Relaxed surfaces of BiCu3Mn4O12 (Im-3)

Miller indices refer to the conventional cell with roughly a = 7.5 Å. A slab's termination, or an adsorbate's site, needn't be the most stable one. Unless it was free, the lattice is the bulk crystal's, which may come from another functional.

A (110) slab (2 Bi, 6 Cu, 8 Mn and 24 O atoms, net moment 23.2 μB), relaxed in r2SCAN with the first 16 atoms held:
40
Lattice="6.3017 0 0 -2.1006 5.9413 0 0 0 24.1273" pbc="T T F"
O 1.592 3.331 10.646
Mn 1.05 1.485 10.734
Cu 4.201 1.485 10.734
Cu 0 4.456 10.734
Mn 3.151 4.456 10.734
O -1.592 5.581 10.821
O -0.509 1.972 11.752
O 2.172 5.764 11.752
O 2.029 1.257 12.375
O 3.692 3.609 12.375
O -0.071 4.506 12.683
Bi 0 0 13.306
Mn 3.151 0 13.306
Mn -1.05 2.971 13.306
Cu 2.101 2.971 13.306
O 4.272 1.435 13.93
O 1.704 0.517 7.298
O 4.282 4.162 7.298
O 4.135 1.532 7.57
Bi 2.401 2.758 8.071
Cu -1.967 5.847 8.14
Mn -0.977 2.959 8.202
Mn 1.086 5.877 8.202
O 0.19 4.321 8.774
O 0.14 1.611 9.042
O 2.729 5.272 9.042
O 2.592 1.05 9.777
O 4.075 3.148 9.777
O 0.499 2.347 14.169
O 2.155 4.689 14.169
O 2.029 0.157 14.894
O 4.729 3.976 14.894
Cu 0.001 4.456 15.84
Cu 4.266 1.439 15.934
Mn 1.036 1.634 15.906
Mn 3.005 4.42 15.906
O 5.823 0.338 15.976
O 2.722 2.531 16.189
O -0.016 2.842 16.709
O 1.517 5.009 16.709

A (100) slab (3 Bi, 9 Cu, 12 Mn and 36 O atoms, net moment 30 μB), relaxed in r2SCAN with the first 20 atoms held:
60
Lattice="7.2766 0 0 0 7.2766 0 0 0 24.0584" pbc="T T F"
Cu 0 0 10.868
Cu 3.638 0 10.868
O 2.322 1.44 10.868
O 4.955 1.44 10.868
Cu 0 3.638 10.868
Bi 3.638 3.638 10.868
O 2.322 5.837 10.868
O 4.955 5.837 10.868
O 1.44 3.638 12.185
O 5.837 3.638 12.185
O 0 1.317 12.308
O 0 5.96 12.308
Mn 1.819 1.819 12.687
Mn 5.457 1.819 12.687
Mn 1.819 5.457 12.687
Mn 5.457 5.457 12.687
O 3.638 2.322 13.067
O 3.638 4.955 13.067
O 2.198 0 13.19
O 5.078 0 13.19
Bi 7.2 0.213 7.177
Cu 0.02 3.65 7.242
O 6.049 2.177 7.289
O 1.417 2.279 7.282
O 1.457 4.946 7.294
O 6.064 5.096 7.3
Cu 2.869 3.62 7.518
Cu 3.616 7.069 7.845
O 5.358 0.002 8.384
O 1.877 7.269 8.379
O 3.65 2.231 8.618
O 3.662 5.041 8.592
Mn 5.486 1.875 9.017
Mn 5.551 5.388 8.972
Mn 1.77 1.812 9.084
Mn 1.727 5.444 9.059
O 7.272 1.299 9.404
O 0 5.91 9.48
O 1.453 3.628 9.605
O 5.827 3.63 9.564
O 1.34 2.222 14.422
O 5.941 2.221 14.425
Cu 0.002 3.588 14.413
Cu 3.639 3.613 14.54
O 1.336 4.989 14.456
O 5.943 4.985 14.462
Cu 3.639 0.012 14.622
Bi 0 0.109 14.886
O 3.64 5.038 15.828
O 3.64 2.226 15.898
O 2.155 7.254 15.952
O 5.125 7.253 15.953
Mn 1.8 5.303 16.202
Mn 5.48 5.303 16.203
Mn 1.841 1.971 16.375
Mn 5.439 1.972 16.373
O 0.002 1.483 16.637
O 0.001 5.812 16.564
O 1.621 3.706 16.936
O 5.658 3.705 16.938

A (310) slab (5 Bi, 15 Cu, 20 Mn and 60 O atoms, net moment 50 μB), relaxed in r2SCAN with the first 40 atoms held:
100
Lattice="7.2766 0 0 -3.6383 11.5054 0 0 0 26.562" pbc="T T F"
O 2.322 1.606 11.063
O 4.955 1.606 11.063
Mn 1.819 3.452 11.278
Mn 5.457 3.452 11.278
Cu 0 9.204 11.278
Bi 3.638 9.204 11.278
O -1.317 5.297 11.494
O 1.317 5.297 11.494
O 0 2.933 11.635
O -1.44 10.453 11.695
O 1.44 10.453 11.695
O 3.638 6.702 11.832
Cu 0 1.151 12.429
Cu 3.638 1.151 12.429
Mn -1.819 6.903 12.429
Mn 1.819 6.903 12.429
O 0 7.104 13.025
O 2.198 3.353 13.163
O 5.078 3.353 13.163
O 3.638 10.873 13.222
O -2.322 8.509 13.364
O 2.322 8.509 13.364
Bi 0 4.602 13.579
Cu 3.638 4.602 13.579
Mn -1.819 10.355 13.579
Mn 1.819 10.355 13.579
O 2.322 0.695 13.795
O 4.955 0.695 13.795
O 0 9.836 13.936
O 2.198 5.851 13.996
O 5.078 5.851 13.996
O 0 2.1 14.133
Mn 1.819 2.301 14.73
Mn 5.457 2.301 14.73
Cu 0 8.054 14.73
Cu 3.638 8.054 14.73
O 3.638 2.502 15.327
O 0 6.271 15.524
O -2.198 10.256 15.464
O 2.198 10.256 15.464
O 0 4.509 7.343
Mn 1.684 4.73 8.036
Mn 5.593 4.73 8.036
O 3.638 4.803 8.1
O 1.479 0.994 8.635
O 5.798 0.994 8.635
O 0 8.536 8.577
O -1.386 6.286 8.905
O 1.386 6.286 8.905
Bi 3.638 2.006 9.038
Cu 0 2.162 8.989
Mn -1.696 8.131 9.091
Mn 1.696 8.131 9.091
O 3.638 7.599 9.243
O -2.295 9.855 9.301
O 2.295 9.855 9.301
O 1.417 3.473 9.405
O 5.86 3.473 9.405
O 0 11.401 9.526
Cu 3.638 5.804 9.996
Mn -1.856 11.456 10.043
Mn 1.856 11.456 10.043
Cu 0 5.812 10.163
O 0 0.149 10.738
O 3.638 3.981 10.823
O -1.403 7.95 10.922
O 1.403 7.95 10.922
O 1.295 3.932 15.663
O 5.982 3.932 15.663
Cu 0 0.014 15.789
Bi 3.638 0.138 15.866
Mn -1.771 5.726 15.928
Mn 1.771 5.726 15.928
O -2.352 7.568 16.122
O 2.352 7.568 16.122
O 1.434 1.247 16.239
O 5.843 1.247 16.239
O 0 9.055 16.395
O 3.638 5.198 16.48
Mn -1.815 9.146 17.005
Mn 1.815 9.146 17.005
Cu 0 3.559 17.134
Cu 3.638 3.375 17.304
O -1.458 5.769 17.701
O 1.458 5.769 17.701
O 3.638 9.092 17.679
O 3.638 1.568 17.961
Bi 3.638 6.76 18.081
Cu 0 6.932 18.139
Mn 1.733 1.363 18.19
Mn 5.544 1.363 18.19
O 1.567 3.104 18.218
O 5.709 3.104 18.218
O -1.574 10.789 18.155
O 1.574 10.789 18.155
Cu 3.638 10.722 18.536
O -1.316 8.289 18.566
O 1.316 8.289 18.566
Cu 0 9.717 18.811
O 0 0.997 18.916

A (211) slab (4 Bi, 12 Cu, 16 Mn and 48 O atoms, net moment 40 μB), relaxed in r2SCAN with the first 32 atoms held:
80
Lattice="6.3017 0 0 0 10.2907 0 0 0 27.1585" pbc="T T F"
O 2.61 8.736 11.376
O 2.029 6.076 11.636
O 4.272 4.522 11.813
O 4.13 0.623 11.914
Mn 1.05 2.573 11.864
Cu 4.201 2.573 11.864
Mn 1.05 7.718 11.864
Cu 4.201 7.718 11.864
O 0.071 9.36 12.091
O 5.793 6.7 12.351
O 0.509 4.214 12.711
O 2.61 2.485 12.989
O 0.071 1.554 13.171
Bi 2.101 0 13.349
Mn 5.251 0 13.349
Cu 2.101 5.145 13.349
Mn 5.251 5.145 13.349
O 4.13 8.736 13.526
O 1.592 7.805 13.709
O 3.692 6.076 13.987
O 4.71 3.591 14.347
O 4.13 0.931 14.606
Cu 0 2.573 14.834
Mn 3.151 2.573 14.834
Cu 0 7.718 14.834
Mn 3.151 7.718 14.834
O 0.071 9.667 14.784
O 6.23 5.769 14.885
O 2.172 4.214 15.062
O 1.592 1.554 15.321
O 2.61 9.36 15.681
O 4.71 7.631 15.96
O 1.98 1.387 7.235
O 6.14 8.841 7.59
Bi 4.14 10.01 7.556
Mn 0.968 0.057 7.728
O 3.79 7.813 7.797
O 0.342 3.482 8.445
O 5.93 0.985 8.602
Cu 2 2.563 8.769
Cu 2.212 7.625 8.896
Mn 5.262 7.721 8.906
O 2.265 9.575 8.852
O 2.143 5.725 9.005
Mn 5.203 2.646 9.078
O 4.292 4.218 9.144
O 3.585 1.56 9.319
O 4.637 9.463 9.769
O 0.571 7.611 9.979
Bi 0.317 5.121 10.121
O 4.312 6.702 10.206
Mn 3.274 5.176 10.334
Mn 3.124 0.048 10.41
Cu 6.209 0.066 10.41
O 1.993 3.583 10.526
O 5.764 2.565 10.797
O 1.537 0.943 10.987
Bi 4.275 5.09 16.248
O 2.224 6.71 16.161
Mn 1.055 5.183 16.314
O 6.253 3.671 16.436
Cu 4.164 10.274 16.414
Mn 1.049 0.052 16.509
O 3.698 2.654 16.663
O 5.771 0.916 16.96
O 0.666 8.741 17.475
O 2.225 4.502 17.64
O 6.267 6.043 17.628
Mn 5.338 7.826 17.723
O 2.055 0.688 17.755
Mn 5.332 2.516 17.808
Cu 2.054 2.552 17.775
Cu 2.359 7.877 17.758
O 4.217 9.15 17.972
O 3.734 6.759 18.533
O 0.456 2.698 18.876
O 4.574 4.119 18.891
Mn 3.079 5.193 19.096
Cu 0.098 4.636 19.193
O 1.704 5.113 20.042
